Relaxed surfaces of SnTeS4 (P-3m1)

Miller indices refer to the conventional cell with roughly a = 3.7 Å, c = 11.4 Å. A slab's termination, or an adsorbate's site, needn't be the most stable one. Unless it was free, the lattice is the bulk crystal's, which may come from another functional.

A (0001) slab (4 S, 1 Sn and 1 Te atoms), relaxed in r2SCAN+rVV10 with the first 2 atoms held:
6
Lattice="3.7225 0 0 -1.8613 3.2238 0 0 0 23.2524" pbc="T T F"
S 0 2.149 10.293
S 1.861 1.075 13.223
S 1.861 1.075 7.139
Te 0 0 8.714
Sn 0 0 14.667
S 0 2.149 16.11

A (01-14) slab (20 S, 5 Sn and 5 Te atoms), relaxed in r2SCAN+rVV10:
30
Lattice="3.7225 0 0 0 17.549 0 0 0 23.8853" pbc="T T F"
S 1.861 5.901 7.129
Te 0 3.799 7.499
S 1.861 14.403 7.459
S 1.861 2.115 7.82
S 1.861 11.013 7.772
Sn 0 12.613 8.062
S 0 8.253 9.24
Te 1.861 6.431 9.519
S 0 16.897 9.453
S 0 4.389 9.844
Sn 1.861 15.164 9.883
S 0 13.409 10.425
S 1.861 1.739 11.525
S 1.861 10.61 11.556
Sn 0 0 11.943
Te 0 8.775 11.943
S 1.861 6.939 12.329
S 1.861 15.81 12.361
S 0 4.14 13.46
Sn 1.861 2.385 14.002
S 0 13.16 14.041
S 0 0.652 14.433
Te 1.861 11.118 14.366
S 0 9.296 14.645
Sn 0 4.936 15.823
S 1.861 6.536 16.113
S 1.861 15.434 16.065
S 1.861 3.146 16.427
Te 0 13.75 16.386
S 1.861 11.648 16.756

A (01-13) slab (40 S, 10 Sn and 10 Te atoms), relaxed in r2SCAN+rVV10:
60
Lattice="3.7225 0 0 0 30.6736 0 0 0 26.944" pbc="T T F"
S 0 9.617 6.983
S 0 13.023 7.246
Sn 1.861 11.156 7.504
S 1.861 6.466 8.311
S 0 21.877 8.297
Te 0 4.336 8.429
S 0 18.032 8.433
Te 1.861 19.745 8.359
S 1.861 2.626 8.553
S 1.861 15.077 9.645
S 0 26.879 9.641
Sn 0 13.3 9.781
S 0 30.281 9.835
S 1.861 11.482 9.974
Sn 1.861 28.418 10.163
S 0 8.534 10.725
Te 0 22.056 10.739
S 1.861 23.901 10.725
S 0 4.634 10.834
Te 1.861 6.688 10.751
S 1.861 19.99 10.766
S 0 17.12 12.047
S 1.861 1.766 12.194
Sn 1.861 15.337 12.201
S 0 13.544 12.343
Sn 0 30.66 12.352
S 1.861 28.845 12.62
S 1.861 10.562 13.354
S 0 25.895 13.352
Te 0 8.685 13.472
Te 1.861 24.022 13.472
S 1.861 6.808 13.59
S 0 22.148 13.592
S 1.861 19.198 14.324
S 0 3.826 14.601
Sn 0 17.383 14.592
Sn 1.861 2.033 14.743
S 1.861 15.604 14.75
S 0 0.25 14.897
S 0 12.735 16.11
S 0 8.835 16.219
Te 1.861 10.682 16.193
S 1.861 24.143 16.219
Te 0 25.988 16.205
S 1.861 28.054 16.178
Sn 1.861 19.625 16.781
S 1.861 5.888 16.97
S 0 17.762 17.109
Sn 0 4.069 17.163
S 1.861 2.293 17.299
S 0 21.165 17.303
S 1.861 14.744 18.391
Te 0 13.034 18.515
S 0 30.012 18.511
S 1.861 10.904 18.633
S 0 26.166 18.647
Te 1.861 28.298 18.585
Sn 1.861 6.214 19.44
S 0 4.347 19.698
S 0 7.753 19.961

A (01-12) slab (20 S, 5 Sn and 5 Te atoms), relaxed in r2SCAN+rVV10:
30
Lattice="3.7225 0 0 0 13.5371 0 0 0 26.1323" pbc="T T F"
S 0 10.454 6.858
S 1.861 3.31 7.082
Te 0 5.012 7.282
S 1.861 7.124 7.578
Sn 1.861 11.868 7.659
S 0 0.212 7.762
S 0 4.838 9.699
Te 1.861 6.867 10.015
S 1.861 11.715 10.148
S 0 8.684 10.341
Sn 0 13.535 10.307
S 1.861 1.768 10.517
S 1.861 6.438 12.824
S 0 13.285 12.868
Sn 1.861 1.535 13.066
Te 0 8.304 13.066
S 0 3.323 13.264
S 1.861 10.17 13.308
S 1.861 1.303 15.616
Sn 0 3.073 15.825
S 0 7.924 15.792
S 1.861 4.893 15.984
Te 1.861 9.741 16.117
S 0 11.77 16.433
S 0 2.859 18.37
Sn 1.861 4.74 18.473
S 1.861 9.484 18.554
Te 0 11.596 18.85
S 1.861 13.298 19.051
S 0 6.154 19.274
